Relaxed structures: I4/mcm CuAl2(211) on I41/amd Mo2N(101)

1 cell of CuAl2(211) on 2 of Mo2N(101), with [1-1-1] along [11-1]; the film is strained by +2.2% and +1.7% in the plane and −1.8% along its normal. The learned potential PET-MAD placed the film on the substrate, for up to three pairs of terminations. DFT then relaxed up to 6 Å on each side of the interface, with the rest of the substrate held and the rest of the film rigid, and the same atoms of each slab alone.

The interface (20 Al, 10 Cu, 32 Mo and 16 N atoms), relaxed in r2SCAN+rVV10:
78
Lattice="-2.1276 4.4924 0 -6.3829 -4.4924 0 0 0 38.4" pbc="T T F"
N -4.263 -2.519 6.597
N -2.135 1.973 6.597
Mo -6.388 -2.521 6.822
Mo -4.26 1.972 6.822
N -6.389 -4.358 7.473
N -4.262 0.134 7.473
Mo -6.386 0.214 7.639
Mo -2.131 0.214 7.639
Mo -4.253 -1.609 8.472
Mo -2.125 2.884 8.472
Mo -6.384 -3.211 9.348
Mo -4.256 1.282 9.348
Mo -6.383 -0.392 10.277
Mo -2.128 -0.392 10.277
N -4.261 -0.547 10.371
N -2.134 3.945 10.371
Mo -4.255 -2.386 11.334
N -6.387 -2.279 11.252
Mo -2.128 2.106 11.334
N -4.259 2.214 11.252
Mo -6.383 -4.128 12.271
Mo -4.255 0.364 12.271
Mo -6.383 -1.183 13.103
Mo -2.128 -1.183 13.103
Mo -4.255 -2.925 14.04
Mo -2.128 1.567 14.04
N -6.383 -3.023 14.092
N -4.255 1.47 14.092
N -6.383 -0.273 15.029
N -2.128 -0.273 15.029
Mo -4.255 -0.371 15.082
Mo -2.128 4.122 15.082
Mo -6.382 -2.114 16.008
Mo -4.245 2.376 16.006
Mo -6.377 0.802 16.834
Mo -2.135 0.829 16.811
Mo -4.262 -0.918 17.738
Mo -2.122 3.583 17.744
N -6.382 -0.971 17.921
N -2.126 -0.966 17.861
Mo -4.259 1.615 18.737
N -2.119 1.743 18.732
Mo -6.38 -2.868 18.809
N -4.255 -2.728 18.795
Mo -6.374 -0.072 19.83
Mo -2.148 -0.124 19.774
Mo -4.231 -1.659 20.51
Mo -2.149 2.732 20.484
Al -6.535 -3.762 21.43
Al -4.126 1.006 21.384
Al -6.43 -1.22 22.256
Cu -2.164 -1.045 22.336
Al -4.232 -2.882 22.762
Cu -2.138 1.677 22.831
Cu -6.405 -3.14 23.977
Al -4.118 1.984 24.312
Al -7.911 -1.063 24.616
Al -5.07 -1.122 24.76
Al -2.11 0.146 24.825
Cu -6.382 0.991 25.139
Cu -4.249 0.596 26.316
Al -6.421 -3.171 26.502
Al -2.831 2.689 26.827
Al -3.544 -1.815 26.932
Al -6.389 -0.49 27.209
Cu -2.126 0.254 27.424
Cu -2.146 4.373 28.6
Al -4.252 0.626 28.824
Al -4.999 -2.529 29.04
Al -1.457 1.975 29.145
Al -2.168 -1.204 29.465
Cu -6.383 -0.455 29.728
Cu -4.273 -0.84 30.95
Al -2.095 4.075 31.189
Al -5.601 1.303 31.296
Al -2.722 1.166 31.438
Al -6.35 -2.204 31.533
Cu -2.076 -1.299 31.933

The strained slab of I4/mcm CuAl2(211) alone (20 Al and 10 Cu atoms), relaxed in r2SCAN+rVV10:
30
Lattice="-2.1276 4.4924 0 -6.3829 -4.4924 0 0 0 24" pbc="T T F"
Cu -4.336 1.661 6.959
Al -6.434 -1.888 7.359
Al -3.65 -0.822 7.518
Al -2.932 3.567 7.568
Al -6.461 0.787 7.68
Cu -2.153 1.226 7.923
Cu -6.44 -3.658 9.117
Al -4.295 1.582 9.383
Al -4.993 -1.596 9.722
Al -1.458 2.908 9.827
Al -2.207 -0.232 10.036
Cu -6.433 0.495 10.24
Cu -4.348 0.121 11.458
Al -6.444 -3.643 11.648
Al -2.912 2.193 11.953
Al -3.625 -2.311 12.058
Al -6.47 -0.985 12.335
Cu -2.207 -0.241 12.549
Cu -2.227 3.878 13.725
Al -4.332 0.131 13.95
Al -5.08 -3.024 14.166
Al -1.538 1.48 14.271
Al -4.376 2.793 14.591
Cu -6.464 -0.95 14.853
Cu -4.354 -1.335 16.075
Al -2.176 3.58 16.315
Al -5.682 0.808 16.422
Al -2.802 0.671 16.563
Al -6.431 -2.699 16.659
Cu -4.284 2.699 17.058

The interface (20 Al, 10 Cu, 32 Mo and 16 N atoms), relaxed in r2SCAN+rVV10:
78
Lattice="-2.1276 4.4924 0 -6.3829 -4.4924 0 0 0 38.4" pbc="T T F"
N -6.383 -4.41 6.548
N -4.255 0.082 6.548
Mo -6.382 0.324 6.752
Mo -2.127 0.324 6.752
Mo -4.252 -1.629 7.564
Mo -2.124 2.863 7.564
Mo -6.377 -3.173 8.318
Mo -4.25 1.32 8.318
Mo -6.379 -0.432 9.185
Mo -2.124 -0.432 9.185
N -4.258 -0.565 9.335
N -2.131 3.928 9.335
N -6.386 -2.251 10.264
N -4.258 2.241 10.264
Mo -4.254 -2.368 10.415
Mo -2.126 2.125 10.415
Mo -6.379 -4.097 11.253
Mo -4.252 0.396 11.253
Mo -6.383 -1.183 12.084
Mo -2.128 -1.183 12.084
Mo -4.255 -2.925 13.021
Mo -2.128 1.567 13.021
N -6.383 -3.023 13.074
N -4.255 1.47 13.074
N -6.383 -0.273 14.011
N -2.128 -0.273 14.011
Mo -4.255 -0.371 14.063
Mo -2.128 4.122 14.063
Mo -6.383 -2.113 15
Mo -4.255 2.379 15
Mo -6.402 0.827 15.828
Mo -2.128 0.869 15.796
Mo -4.258 -0.841 16.704
N -6.382 -1.011 16.812
N -2.147 -0.947 16.801
Mo -2.14 3.58 16.786
N -4.27 -2.643 17.726
Mo -6.403 -2.852 17.821
Mo -4.242 1.689 17.774
N -2.121 1.707 17.772
Mo -6.395 -0.006 18.677
Mo -2.13 -0.12 18.787
Mo -4.254 -1.806 19.599
Mo -2.159 2.882 19.56
Mo -4.235 0.819 20.317
Mo -6.442 -3.631 20.435
N -2.16 1.071 20.507
N -6.386 0.922 20.645
Al -6.373 -0.951 21.316
Cu -2.121 -1.158 21.424
Al -2.677 1.358 22.405
Al -5.69 1.527 22.426
Cu -4.274 -0.629 22.728
Al -2.239 4.17 22.757
Cu -6.434 -0.294 23.929
Al -2.254 -1.062 24.199
Al -5.031 -2.321 24.598
Al -1.428 2.167 24.569
Al -4.312 0.795 24.886
Cu -0.051 0.077 25.161
Cu -2.172 0.435 26.286
Al -6.411 -0.304 26.482
Al -3.587 -1.658 26.809
Al -2.874 2.846 26.914
Al -6.412 -2.972 27.191
Cu -4.292 0.776 27.405
Cu -6.4 1.15 28.582
Al -2.166 0.404 28.806
Al -7.802 -0.933 29.022
Al -4.961 -0.945 29.127
Al -4.251 2.235 29.447
Cu -6.418 -3.007 29.71
Cu -2.145 1.871 30.932
Al -6.45 1.447 31.171
Al -0.817 -0.272 31.278
Al -3.696 -0.136 31.419
Al -6.451 -1.258 31.515
Cu -4.343 2.329 31.915
